Relaxed point defects in SrCuSeF (P4/nmm)

Each is one defect in a periodic cell, named by the atoms that it adds and removes. Nearby atoms may have rearranged, and its site needn't be the most stable one. Unless it was free, the lattice is the bulk crystal's, which may come from another functional.

F in place of one Se atom (Cu16F17Se15Sr16, charge +1), loosely relaxed in r2SCAN:
64
Lattice="-8.1001 -8.1001 0 8.1001 -8.1001 0 0 -8.1001 8.8463" pbc="T T T"
Cu -2.937 -13.15 0.001
Cu 1.01 -13.124 0.006
Cu -3.121 -9.167 0.002
Cu 7.05 -7.1 -0.001
Cu -3.129 -5.041 0.005
Cu 1.011 -1.035 0.024
Cu 1.01 -9.616 0.223
Cu -1.542 -7.091 0.234
Cu 3.566 -7.083 0.242
Cu 1.014 -4.523 0.262
Se -1 -9.105 1.422
Se 3.02 -9.098 1.419
Se -1 -5.084 1.424
Se 3.032 -5.074 1.429
Se -1.004 -13.174 1.512
Se 3.028 -13.178 1.503
Se -5.065 -9.112 1.519
Se 7.087 -9.118 1.519
Sr 1.011 -15.196 2.999
Sr -3.025 -11.153 3.039
Sr 1.011 -11.153 3.038
Sr 5.049 -11.158 3.024
Sr 1.015 -7.088 2.958
Sr -3.008 -15.192 3.058
Sr -7.086 -11.113 3.064
Sr -3.059 -7.094 3.052
F -1.021 -19.233 4.438
F 1.002 -17.206 4.448
F -1.005 -15.214 4.422
F 3.037 -15.21 4.396
F 1.006 -13.154 4.358
F 5.032 -13.177 4.442
F 3.027 -11.167 4.44
F -5.058 -11.119 4.449
F -3.054 -9.119 4.446
F 1.008 -9.104 4.403
F 5.069 -9.128 4.435
F -1.003 -7.097 4.402
F 3.031 -7.094 4.404
F 1.011 -5.073 4.41
F -3.006 -13.175 4.453
F -1.001 -11.164 4.451
Sr -5.056 -13.171 5.84
Sr 7.074 -13.179 5.837
Sr -1.012 -9.121 5.843
Sr 3.028 -9.127 5.836
Sr -0.994 -17.189 5.875
Sr 2.985 -17.147 5.89
Sr -0.902 -13.256 5.904
Sr 2.93 -13.263 5.897
F 1.08 -14.939 6.474
Se -3.041 -19.255 7.34
Se 1.008 -19.229 7.266
Se -3.035 -15.205 7.267
Se 5.061 -15.199 7.277
Se -3.046 -11.152 7.338
Se 1.01 -11.125 7.292
Se -7.085 -15.187 7.393
Cu -1.03 -19.339 8.816
Cu 3.048 -19.338 8.817
Cu -5.038 -19.128 8.821
Cu 5.147 -17.259 8.841
Cu -5.013 -15.201 8.834
Cu -1.048 -11.038 8.818

F in place of one Sr atom (Cu16F17Se16Sr15, charge -3), loosely relaxed in r2SCAN:
64
Lattice="-8.1001 -8.1001 0 8.1001 -8.1001 0 0 -8.1001 8.8463" pbc="T T T"
Cu -7.101 -8.983 0.046
Cu -1.286 -11.103 0.105
Cu 3.307 -11.111 0.106
Cu 1.006 -13.607 0.334
Se -5.039 -9.089 1.421
Se 7.032 -9.103 1.406
Se -1.022 -5.052 1.445
Se 3.003 -5.027 1.42
Se -1.119 -13.192 1.546
Se -1.071 -9.01 1.539
Se 3.043 -9.013 1.528
Se 3.122 -13.208 1.555
Sr 1.002 -11.202 2.858
Sr -3.006 -11.099 2.917
Sr 4.996 -11.097 2.903
Sr 0.993 -7.063 2.938
Sr -3.012 -15.139 3.006
Sr -7.103 -10.958 2.986
Sr -3.093 -7.052 3.036
F 1.011 -16.894 4.116
F -4.962 -11.117 4.223
F 6.942 -11.105 4.2
F 1.003 -5.07 4.279
F -5.094 -15.102 4.417
F -3.108 -13.08 4.425
F 5.104 -13.079 4.423
F -1.023 -11.067 4.361
F 3.026 -11.067 4.364
F -3.051 -9.107 4.411
F 0.994 -9.085 4.366
F 5.039 -9.087 4.389
F -1.007 -7.008 4.428
F -1.214 -15.119 4.542
F 1.004 -12.943 4.516
F 3.223 -15.136 4.578
F 0.966 -18.953 5.434
Sr -0.855 -17.193 5.62
Sr 2.828 -17.215 5.639
Sr -1.009 -13.12 5.761
Sr 3.014 -13.126 5.769
Sr -5.177 -12.983 5.809
Sr 7.185 -12.966 5.798
Sr -1.031 -9.062 5.808
Sr 3.028 -9.059 5.796
Se -3.009 -19.152 7.218
Se -3.052 -11.057 7.245
Se -7.098 -15.152 7.264
Se 0.998 -15.167 7.325
Se -3.074 -15.11 7.313
Se 5.079 -15.092 7.326
Se 1.025 -11.075 7.366
Se 1.019 -19.409 8.119
Cu -3.046 -21.135 8.822
Cu -4.946 -19.185 8.807
Cu -3.036 -17.157 8.811
Cu 0.966 -17.079 8.834
Cu 5.007 -17.137 8.817
Cu -5.064 -15.17 8.818
Cu -1.07 -15.189 8.774
Cu 3.057 -15.178 8.785
Cu 7.089 -15.186 8.832
Cu 0.957 -13.143 8.803
Cu -3.047 -13.042 8.823
Cu -1.031 -11.12 8.81

F in place of one Cu atom (Cu15F17Se16Sr16, charge -2), loosely relaxed in r2SCAN:
64
Lattice="-8.1001 -8.1001 0 8.1001 -8.1001 0 0 -8.1001 8.8463" pbc="T T T"
Se -5.059 -9.603 1.147
Se 3.053 -12.669 1.155
Se -1.045 -13.147 1.484
Se -0.96 -9.11 1.479
Se 7.053 -9.112 1.491
Se 3.045 -8.97 1.542
Se 3.044 -5.216 1.538
Se -0.963 -5.053 1.48
F -5.081 -7.082 2.018
Sr 1.01 -15.188 2.944
Sr -7.034 -11.15 2.934
Sr -3.077 -11.147 2.934
Sr 1.064 -11.119 2.934
Sr 5.022 -11.123 2.933
Sr -3.051 -7.089 2.911
Sr -3.052 -15.183 3.041
Sr 1.033 -7.087 3.035
F 5.051 -13.158 4.343
F -1.009 -11.135 4.347
F 7.091 -11.139 4.345
F -3.048 -9.114 4.345
F 1.019 -17.222 4.354
F -1.022 -15.186 4.412
F -7.054 -13.15 4.436
F -3.072 -13.148 4.44
F 1.021 -13.15 4.351
F -5.057 -11.177 4.442
F 3.042 -11.097 4.439
F 1.047 -9.12 4.436
F 5.027 -9.122 4.437
F -1.01 -7.085 4.393
F -5.06 -15.188 4.513
F 3.039 -15.183 4.58
Sr -1.023 -17.219 5.811
Sr 3.037 -17.221 5.805
Sr -1.021 -13.155 5.811
Sr 7.09 -13.161 5.806
Sr 3.038 -13.146 5.81
Sr -1.007 -9.111 5.803
Sr -5.065 -13.174 5.996
Sr 3.036 -9.104 5.993
Se -2.983 -19.306 7.282
Se 0.962 -19.17 7.284
Se -7.137 -15.187 7.343
Se -2.988 -15.184 7.348
Se 1.009 -15.187 7.286
Se 5.068 -15.192 7.297
Se 0.963 -11.203 7.287
Se -2.983 -11.063 7.279
Cu 3.043 -18.806 8.677
Cu 3.035 -15.196 8.738
Cu 3.046 -11.564 8.681
Cu 0.949 -21.289 8.832
Cu -1.011 -19.227 8.809
Cu -2.95 -17.195 8.827
Cu 5.056 -17.153 8.835
Cu 1.049 -17.144 8.822
Cu -0.994 -15.177 8.812
Cu 7.076 -15.178 8.817
Cu -2.949 -13.176 8.826
Cu 1.045 -13.233 8.822
Cu 5.054 -13.231 8.824
Cu -1.015 -11.123 8.815
Cu 0.933 -9.092 8.83

F in place of one Cu atom (Cu15F17Se16Sr16, charge -1, atomic moments summing to 0.8 μB), loosely relaxed in r2SCAN:
64
Lattice="-8.1001 -8.1001 0 8.1001 -8.1001 0 0 -8.1001 8.8463" pbc="T T T"
Se 3.049 -12.676 1.206
Se -5.06 -9.591 1.215
Se -1.033 -13.147 1.483
Se -0.984 -9.112 1.484
Se 7.069 -9.114 1.487
Se 3.042 -8.984 1.488
Se 3.039 -5.191 1.485
Se -0.98 -5.053 1.479
F -5.064 -7.083 1.871
Sr 1.036 -15.184 2.925
Sr -3.056 -7.085 2.911
Sr -3.029 -15.184 3.026
Sr -7.067 -11.158 2.97
Sr -3.047 -11.154 2.969
Sr 1.034 -11.107 2.969
Sr 5.055 -11.111 2.969
Sr 1.014 -7.083 3.026
F 1.023 -17.215 4.357
F -1.006 -15.185 4.399
F -7.059 -13.161 4.438
F -3.063 -13.161 4.437
F 1.023 -13.152 4.355
F 5.055 -13.156 4.354
F -5.057 -11.181 4.438
F -1.009 -11.135 4.389
F 3.043 -11.088 4.438
F 7.091 -11.136 4.39
F -3.045 -9.111 4.354
F 1.041 -9.104 4.438
F 5.037 -9.105 4.438
F -1.014 -7.085 4.394
F -5.058 -15.183 4.47
F 3.041 -15.184 4.507
Sr -1.019 -17.195 5.819
Sr 3.04 -17.213 5.794
Sr -1.018 -13.175 5.819
Sr 3.038 -13.155 5.795
Sr 7.092 -13.178 5.819
Sr -1.008 -9.093 5.818
Sr -5.062 -13.186 5.963
Sr 3.038 -9.083 5.961
Se -3 -19.293 7.302
Se 0.977 -19.186 7.3
Se 1.017 -15.19 7.283
Se 5.054 -15.187 7.292
Se 0.975 -11.194 7.298
Se -2.999 -11.082 7.298
Se -7.121 -15.19 7.385
Se -3.001 -15.191 7.387
Cu 3.04 -18.839 8.685
Cu 3.037 -11.524 8.689
Cu 0.974 -21.261 8.819
Cu -1.012 -19.227 8.82
Cu -2.99 -17.233 8.819
Cu 1.005 -17.155 8.812
Cu 5.086 -17.154 8.817
Cu -0.988 -15.183 8.814
Cu 3.03 -15.193 8.761
Cu 7.065 -15.18 8.816
Cu -2.984 -13.157 8.813
Cu 1.008 -13.239 8.81
Cu 5.08 -13.232 8.816
Cu -1.013 -11.125 8.82
Cu 0.966 -9.133 8.815

Se in place of one F atom (Cu16F15Se17Sr16, charge -1), loosely relaxed in r2SCAN:
64
Lattice="-8.1001 -8.1001 0 8.1001 -8.1001 0 0 -8.1001 8.8463" pbc="T T T"
Cu 1.012 -13.186 0.028
Cu 3.029 -11.168 0.01
Cu -7.092 -9.108 0.024
Cu -3.029 -9.115 0.022
Cu -5.066 -7.09 0.014
Cu -3.034 -5.086 0.027
Se 3.041 -13.129 1.449
Se -5.059 -9.151 1.447
Se -1.045 -13.123 1.474
Se -0.97 -9.145 1.464
Se 3.044 -9.102 1.479
Se 7.058 -9.137 1.474
Se -0.97 -5.027 1.463
Se 3.045 -5.047 1.47
Sr 0.799 -15.186 2.881
Sr -2.821 -7.084 2.858
Sr -3.058 -15.186 2.964
Sr -7.084 -11.127 2.988
Sr -3.036 -11.134 2.986
Sr 1.019 -11.139 2.991
Sr 5.064 -11.135 2.99
Sr 1.047 -7.086 2.963
F -1.008 -19.235 4.42
F 0.892 -17.323 4.421
F -1.09 -15.186 4.434
Se 3.063 -15.185 4.417
F -3.055 -13.173 4.422
F 0.887 -13.046 4.424
F 5.194 -13.038 4.418
F -5.061 -11.206 4.411
F -1.01 -11.138 4.419
F 3.04 -11.068 4.419
F -2.912 -9.237 4.419
F 1.027 -9.098 4.42
F 5.046 -9.098 4.426
F -0.933 -7.087 4.419
F 3.041 -7.086 4.419
F 1.026 -5.072 4.414
Sr -1.012 -17.212 5.854
Sr -5.069 -13.187 5.876
Sr -1.017 -13.16 5.857
Sr 7.09 -13.166 5.851
Sr -1.014 -9.108 5.85
Sr 3.032 -9.083 5.879
Sr 3.034 -17.415 5.97
Sr 3.03 -12.966 5.974
Se 0.987 -19.272 7.37
Se -3.011 -19.205 7.361
Se -7.086 -15.192 7.365
Se -3.039 -15.194 7.37
Se 0.976 -15.189 7.387
Se 5.101 -15.183 7.403
Se -3.015 -11.172 7.373
Se 0.98 -11.106 7.362
Cu -5.069 -19.189 8.829
Cu -1.013 -19.233 8.825
Cu 1.047 -17.214 8.841
Cu 5.053 -17.212 8.842
Cu -0.982 -15.187 8.824
Cu 3.037 -15.177 8.802
Cu 7.071 -15.18 8.823
Cu 1.033 -13.162 8.84
Cu 5.059 -13.152 8.838
Cu -1.016 -11.121 8.822

Se in place of one Sr atom (Cu16F16Se17Sr15, charge -2), loosely relaxed in r2SCAN:
64
Lattice="-8.1001 -8.1001 0 8.1001 -8.1001 0 0 -8.1001 8.8463" pbc="T T T"
Cu -3.016 -13.102 0.014
Cu -4.965 -11.145 0.011
Cu 3.127 -11.129 0.021
Cu 5.061 -9.164 0.03
Cu -3.033 -9.113 0.006
Cu 1.073 -9.113 0.016
Cu -5.062 -7.075 0.001
Cu 2.966 -7.077 0.047
Cu -3.03 -5.081 0.024
Cu 1.084 -5.047 0.029
Cu 1.056 -13.366 0.189
Cu -7.107 -8.728 0.364
Se -1.038 -12.64 1.384
Se 7.049 -9.618 1.388
Se 3.112 -13.135 1.501
Se -4.992 -9.149 1.492
Se 3.056 -9.109 1.531
Se -0.992 -9.025 1.548
Se -0.985 -5.177 1.536
Se 3.078 -5.067 1.532
Se -0.128 -15.115 1.875
Sr -2.92 -15.199 2.956
Sr 1.063 -11.174 3.029
Sr 5.066 -11.212 3.03
Sr -7.047 -11.107 2.998
Sr -3.036 -11.075 3.039
Sr -3.117 -7.091 3.029
Sr 1.045 -7.092 3.032
F -4.999 -15.194 4.408
F -7.057 -13.155 4.422
F -3.021 -13.127 4.38
F 7.104 -11.194 4.438
F -5.031 -11.149 4.44
F 5.072 -9.159 4.383
F 1.04 -9.122 4.437
F 1.021 -17.366 4.515
F 5.091 -13.179 4.473
F 1.02 -13.029 4.52
F -0.998 -11.088 4.454
F 3.078 -11.135 4.451
F -3.007 -9.106 4.479
F -1.01 -7.096 4.452
F 3.195 -15.197 4.594
F -1.279 -15.192 4.703
Sr -0.966 -17.221 5.804
Sr 2.992 -17.201 5.837
Sr -5.016 -13.169 5.837
Sr -0.963 -13.164 5.817
Sr 2.992 -13.19 5.838
Sr 7.123 -13.159 5.867
Sr -0.979 -9.122 5.897
Sr 3.08 -9.117 5.85
Se -7.028 -15.187 7.223
Se -3.003 -19.235 7.293
Se -3.014 -11.152 7.309
Se 1.082 -19.256 7.389
Se -3.065 -15.195 7.366
Se 1.007 -15.186 7.401
Se 5.028 -15.192 7.431
Se 1.09 -11.137 7.39
Cu 7.044 -15.093 8.559
Cu -0.99 -18.827 8.677
Cu -0.982 -11.526 8.695
Cu -1.076 -15.203 8.831

Se in place of one Sr atom (Cu16F16Se17Sr15, charge -4), loosely relaxed in r2SCAN:
64
Lattice="-8.1001 -8.1001 0 8.1001 -8.1001 0 0 -8.1001 8.8463" pbc="T T T"
Cu -5.38 -7.093 0.114
Se -1.213 -12.908 1.133
Se 6.894 -9.385 1.164
Cu 0.893 -13.994 1.395
Se 3.019 -9.069 1.45
Cu 0.91 -16.392 1.452
Se 3.095 -13.063 1.496
Se -4.999 -9.215 1.511
Se -0.996 -9.039 1.494
Se -0.996 -5.138 1.502
Se 3.01 -5.116 1.451
Sr -2.784 -15.185 2.93
Sr -7.069 -11.169 2.869
Sr 5.096 -11.168 2.91
Sr -3.008 -11.111 2.906
Sr 1.024 -11.127 2.859
Sr -3.082 -7.091 2.946
Sr 1.045 -7.092 2.964
Se 0.274 -15.164 3.404
F -3.026 -13.078 4.279
F -4.979 -11.24 4.338
F 7.096 -11.222 4.33
F -1.01 -11.063 4.324
F 3.122 -11.043 4.332
F 5.078 -9.195 4.275
F 5.146 -13.152 4.402
F -2.952 -9.127 4.396
F 1.053 -9.114 4.365
F -0.98 -7.09 4.407
F 3.106 -7.09 4.351
F 1.053 -5.073 4.373
F 1.115 -17.746 4.625
F 3.313 -15.188 4.574
F 1.111 -12.607 4.647
F -1.994 -15.187 5.207
Sr -0.914 -17.204 5.654
Sr 3.067 -17.238 5.75
Sr -0.916 -13.171 5.664
Sr -5.009 -13.203 5.818
Sr 3.058 -13.142 5.753
Sr 3.09 -9.079 5.811
Sr 7.167 -13.154 5.878
Sr -0.934 -9.129 5.865
Se -3.005 -19.198 7.177
Se -7.08 -15.187 7.237
Se -3.007 -11.187 7.175
Se 0.985 -15.194 7.3
Se 5.093 -15.192 7.314
Se 1.118 -19.238 7.386
Se 1.114 -11.128 7.405
Se -3.285 -15.191 7.688
Cu -0.943 -18.992 8.663
Cu 4.852 -17.245 8.666
Cu -1.052 -15.18 8.735
Cu 3.005 -15.191 8.738
Cu 4.83 -13.15 8.667
Cu -0.96 -11.377 8.664
Cu -0.867 -23.34 8.751
Cu -4.942 -19.219 8.803
Cu 3.153 -19.247 8.798
Cu -2.987 -17.353 8.819
Cu 0.994 -17.191 8.785
Cu 0.98 -13.197 8.774
Cu -2.985 -13.035 8.818

Se in place of one Sr atom (Cu16F16Se17Sr15, charge -1, atomic moments summing to 0.8 μB), loosely relaxed in r2SCAN:
64
Lattice="-8.1001 -8.1001 0 8.1001 -8.1001 0 0 -8.1001 8.8463" pbc="T T T"
Cu -2.976 -13.098 0.026
Cu -4.957 -11.134 0.03
Cu 3.143 -11.142 0.027
Cu 5.108 -9.19 0.025
Cu -3.034 -9.061 0.027
Cu 1.069 -9.111 0.023
Cu -5.016 -7.087 0.003
Cu -1.081 -7.081 0.016
Cu 2.944 -7.085 0.047
Cu -3.031 -5.105 0.038
Cu 1.077 -5.045 0.031
Cu 1.016 -13.335 0.186
Cu -7.086 -8.899 0.196
Se -1.037 -12.669 1.428
Se 7.059 -9.588 1.428
Se 3.09 -13.15 1.493
Se -5.012 -9.129 1.493
Se 3.069 -9.117 1.519
Se -0.998 -9.026 1.548
Se -0.992 -5.146 1.545
Se 3.079 -5.065 1.522
Se -0.039 -15.162 1.78
Sr -2.933 -15.189 2.942
Sr 1.069 -11.158 3.037
Sr 5.051 -11.206 3.036
Sr -7.033 -11.117 3.023
Sr -3.052 -11.065 3.046
Sr -3.139 -7.089 3.043
Sr 1.043 -7.089 3.018
F -4.996 -15.189 4.394
F -7.062 -13.164 4.431
F -3.022 -13.133 4.372
F 7.096 -11.187 4.437
F -1.005 -11.09 4.448
F 1.036 -9.11 4.439
F 5.076 -9.143 4.37
F -1.018 -7.089 4.443
F 1.024 -17.389 4.547
F 5.075 -13.172 4.475
F 1.023 -12.994 4.55
F -5.029 -11.15 4.458
F 3.075 -11.129 4.46
F -3.024 -9.102 4.482
F -1.223 -15.187 4.605
F 3.185 -15.19 4.626
Sr -0.976 -17.2 5.791
Sr -5.013 -13.165 5.832
Sr -0.973 -13.177 5.799
Sr 3.088 -9.113 5.834
Sr 2.991 -17.203 5.859
Sr 2.992 -13.176 5.859
Sr 7.107 -13.152 5.856
Sr -0.995 -9.121 5.87
Se -7.026 -15.181 7.237
Se -3.006 -19.227 7.312
Se -3.047 -15.183 7.344
Se -3.01 -11.158 7.311
Se 1.067 -19.298 7.437
Se 0.982 -15.18 7.407
Se 5.03 -15.193 7.447
Se 1.074 -11.071 7.437
Cu 7.054 -15.138 8.531
Cu -1.006 -18.842 8.692
Cu -1.003 -11.511 8.698

Se in place of one Sr atom (Cu16F16Se17Sr15, charge -3, atomic moments summing to 0.8 μB), loosely relaxed in r2SCAN:
64
Lattice="-8.1001 -8.1001 0 8.1001 -8.1001 0 0 -8.1001 8.8463" pbc="T T T"
Cu -4.995 -7.077 0.04
Cu 1.026 -5.071 0.011
Cu 0.943 -13.955 0.765
Cu -7.143 -8.309 0.8
Se -1.185 -12.845 1.222
Se 6.919 -9.435 1.228
Se 3.131 -13.048 1.431
Se -4.961 -9.221 1.439
Se 3.024 -9.071 1.532
Se -1.004 -9.041 1.533
Se -1.006 -5.145 1.536
Se 3.034 -5.105 1.531
Se 0.561 -15.162 2.774
Sr 1 -11.207 2.91
Sr -7.101 -11.083 2.912
Sr -2.74 -15.193 2.965
Sr 5.071 -11.166 2.969
Sr -3.029 -11.119 2.97
Sr -3.117 -7.089 2.996
Sr 1.041 -7.093 3.012
F -5.007 -15.194 4.415
F -7.078 -13.153 4.41
F 5.102 -13.153 4.426
F -3.028 -13.125 4.369
F -5.05 -11.182 4.369
F 7.082 -11.2 4.388
F -1.02 -11.086 4.387
F 3.053 -11.106 4.367
F 5.071 -9.16 4.367
F -2.998 -9.129 4.421
F 1.022 -9.135 4.408
F -1.003 -7.093 4.445
F 0.997 -17.494 4.57
F 3.265 -15.191 4.614
F 1.002 -12.868 4.592
F -1.43 -15.194 4.935
Sr -0.983 -17.273 5.845
Sr 2.999 -17.226 5.786
Sr -5.044 -13.169 5.83
Sr 3 -13.158 5.794
Sr -0.98 -13.115 5.848
Sr 3.056 -9.12 5.83
Sr 7.117 -13.157 5.885
Sr -0.984 -9.13 5.881
Se -3.048 -19.232 7.242
Se -3.053 -11.15 7.241
Se -7.076 -15.191 7.331
Se 5.045 -15.195 7.314
Se 1.069 -19.234 7.372
Se -3.092 -15.192 7.415
Se 1.006 -15.192 7.357
Se 1.061 -11.145 7.394
Cu -0.989 -18.952 8.701
Cu -1.006 -11.427 8.714
Cu 3.095 -19.147 8.816
Cu -2.982 -17.261 8.817
Cu 1.026 -17.218 8.844
Cu 4.887 -17.188 8.769
Cu -1.015 -15.181 8.812
Cu 2.993 -15.191 8.821
Cu 6.971 -15.208 8.766
Cu 4.887 -13.205 8.764
Cu -2.997 -13.123 8.82
Cu 3.1 -11.21 8.813

Se in place of one Cu atom (Cu15F16Se17Sr16, charge +1), loosely relaxed in r2SCAN:
64
Lattice="-8.1001 -8.1001 0 8.1001 -8.1001 0 0 -8.1001 8.8463" pbc="T T T"
Cu 1.017 -9.048 -0.001
Cu 5.036 -9.048 0.011
Cu 5.038 -5.123 0.011
Se -4.427 -7.086 0.636
Se -5.147 -9.434 1.344
Se 2.951 -12.84 1.35
Se -1.065 -13.141 1.509
Se -1.023 -9.096 1.478
Se 3.016 -9.071 1.523
Se 7.033 -9.121 1.501
Se -1.035 -5.082 1.464
Se 3.015 -5.101 1.524
Sr 0.998 -15.187 2.901
Sr -3.048 -15.183 3.024
Sr -7.136 -11.199 3.015
Sr -3.046 -11.168 3.028
Sr 0.966 -11.071 3.015
Sr 5.058 -11.102 3.026
Sr 1.028 -7.081 3.037
Sr -2.91 -7.082 3.144
F 1.027 -17.206 4.328
F 3.035 -15.184 4.306
F 1.028 -13.163 4.325
F -0.981 -15.187 4.376
F 5.07 -13.131 4.436
F -5.082 -11.163 4.433
F 7.076 -11.154 4.427
F -1.024 -11.117 4.427
F 3.02 -11.107 4.431
F -3.03 -9.134 4.433
F -3.055 -17.194 4.468
F -5.061 -15.185 4.473
F -7.092 -13.169 4.461
F -3.054 -13.173 4.47
F 1.008 -9.097 4.457
F -0.951 -7.084 4.492
Sr -0.966 -17.225 5.791
Sr 3.023 -17.2 5.79
Sr 3.022 -13.168 5.791
Sr -0.965 -13.148 5.791
Sr -5.094 -13.172 5.907
Sr 7.094 -13.164 5.908
Sr -1.006 -9.107 5.907
Sr 3.005 -9.1 5.905
Se 0.984 -19.186 7.33
Se -2.825 -15.19 7.281
Se 1.079 -15.188 7.264
Se 5.021 -15.183 7.319
Se 0.977 -11.189 7.319
Se -3.041 -11.129 7.348
Se -3.038 -19.239 7.353
Se -7.188 -15.187 7.391
Cu 3.016 -18.919 8.695
Cu 3.011 -11.451 8.69
Cu 0.856 -21.233 8.809
Cu -1.008 -19.236 8.838
Cu -3.009 -17.244 8.816
Cu -0.796 -15.192 8.808
Cu 3.033 -15.181 8.83
Cu 7.003 -15.174 8.844
Cu 1.017 -13.235 8.835
Cu -3.034 -13.138 8.8
Cu -1.015 -11.132 8.834
Cu 0.858 -9.166 8.806

Sr in place of one F atom (Cu16F15Se16Sr17, charge +1), loosely relaxed in r2SCAN:
64
Lattice="-8.1001 -8.1001 0 8.1001 -8.1001 0 0 -8.1001 8.8463" pbc="T T T"
Cu 1.023 -12.748 0.01
Cu -0.943 -10.997 0.035
Cu 3.024 -11.041 0.024
Cu -2.926 -9.057 0.045
Cu 4.994 -9.053 0.025
Cu -1.039 -7.09 0.038
Cu 3.144 -7.087 0.027
Cu -2.916 -5.116 0.04
Cu 4.993 -5.138 0.023
Cu -0.944 -3.158 0.037
Cu 3.017 -3.122 0.019
Cu 1.027 -1.431 0.019
Cu 1.015 -9.179 0.061
Cu 1.015 -4.993 0.063
Se -1.037 -13.117 1.431
Se 3.097 -13.094 1.414
Se -5.005 -9.177 1.42
Se 7.062 -9.154 1.435
Se 3.034 -9.082 1.524
Se 3.035 -5.091 1.522
Se -0.99 -9.077 1.561
Se -0.989 -5.095 1.557
Sr 1.046 -15.185 1.671
Sr -3.064 -15.189 3.031
Sr -7.075 -11.189 3.035
Sr -3.021 -11.142 2.974
Sr 1.024 -11.09 3.035
Sr 5.079 -11.135 2.974
Sr 1.007 -7.088 3.03
Sr -3.08 -7.088 3.136
F -3.056 -13.152 4.425
F 5.122 -13.1 4.441
F -5.022 -11.202 4.408
F 7.074 -11.166 4.416
F -1.026 -11.115 4.417
F 3.079 -11.078 4.408
F -2.978 -9.177 4.441
F 5.043 -9.127 4.425
F -5.066 -15.19 4.466
F -1.135 -15.191 4.519
F -7.07 -13.183 4.47
F 1.029 -9.095 4.47
F -0.983 -7.09 4.497
F 0.993 -17.457 4.625
F 0.994 -12.923 4.626
Sr 1.176 -15.19 4.663
Sr -1.141 -17.346 5.923
Sr -5.063 -13.181 5.886
Sr 7.118 -13.17 5.879
Sr -1.141 -13.034 5.924
Sr -0.982 -9.109 5.879
Sr 3.036 -9.098 5.886
Sr 3.216 -17.425 5.951
Sr 3.216 -12.954 5.953
Se 4.987 -15.194 7.216
Se 1.022 -19.158 7.258
Se -2.936 -15.188 7.265
Se 1.016 -11.215 7.258
Se -2.998 -19.235 7.457
Se 1.031 -15.187 7.499
Se -2.998 -11.143 7.451
Se -7.064 -15.189 7.555
Cu -4.665 -15.18 8.832
Cu 6.755 -15.186 8.77

Sr in place of one F atom (Cu16F15Se16Sr17, charge +3), relaxed in r2SCAN:
64
Lattice="-8.1001 -8.1001 0 8.1001 -8.1001 0 0 -8.1001 8.8463" pbc="T T T"
Cu 1.042 -13.187 0.049
Cu -1.034 -11.142 0.005
Cu -1.036 -3.029 0
Cu 3.021 -11.332 0.068
Cu -5.08 -10.939 0.075
Cu -7.051 -9.101 0.053
Cu -3.104 -9.112 0.056
Cu 3.031 -7.09 0.064
Cu -3.105 -5.048 0.054
Se 3.032 -9.181 1.431
Se 3.026 -4.997 1.432
Se -1.11 -13.122 1.456
Se -0.936 -9.165 1.45
Se 6.992 -9.152 1.451
Se -0.941 -5.004 1.453
Se 3.018 -13.282 1.621
Se -5.078 -8.992 1.627
Sr -2.629 -7.086 2.534
Sr 0.584 -15.188 2.588
Sr -3.116 -15.189 3.001
Sr 1.063 -7.087 2.997
Sr 1.032 -11.159 3.051
Sr 5.018 -11.152 3.055
Sr -7.07 -11.113 3.051
Sr -3.081 -11.119 3.055
F -1.023 -19.228 4.437
F 1.295 -16.909 4.445
F -1.048 -15.187 4.378
Sr 3.065 -15.187 4.427
F 1.296 -13.465 4.445
F 4.772 -13.437 4.428
F -3.06 -13.166 4.439
F -1.022 -11.146 4.435
F 0.999 -9.109 4.432
F 5.041 -9.107 4.442
F -3.327 -8.835 4.428
F -1.019 -7.087 4.352
F 3.022 -7.087 4.436
F 0.998 -5.063 4.432
F -5.079 -11.148 4.509
F 3.022 -11.128 4.511
Sr -1.018 -17.18 5.833
Sr -1.018 -13.193 5.831
Sr 7.046 -13.192 5.811
Sr -1.052 -9.083 5.81
Sr -5.084 -13.225 5.873
Sr 3.017 -9.051 5.875
Sr 3.009 -17.625 6.311
Sr 3.008 -12.754 6.315
Se 4.918 -15.19 7.235
Se 1.116 -15.19 7.251
Se 0.947 -19.329 7.42
Se -3.011 -19.156 7.421
Se -7.181 -15.189 7.42
Se -3.009 -11.217 7.41
Se 0.947 -11.052 7.422
Se -3.001 -15.183 7.462
Cu 1.012 -17.164 8.829
Cu 5.048 -17.156 8.829
Cu -5.122 -15.193 8.791
Cu -0.841 -15.187 8.769
Cu 6.889 -15.183 8.76
Cu 1.01 -13.235 8.843
Cu 5.045 -13.235 8.833
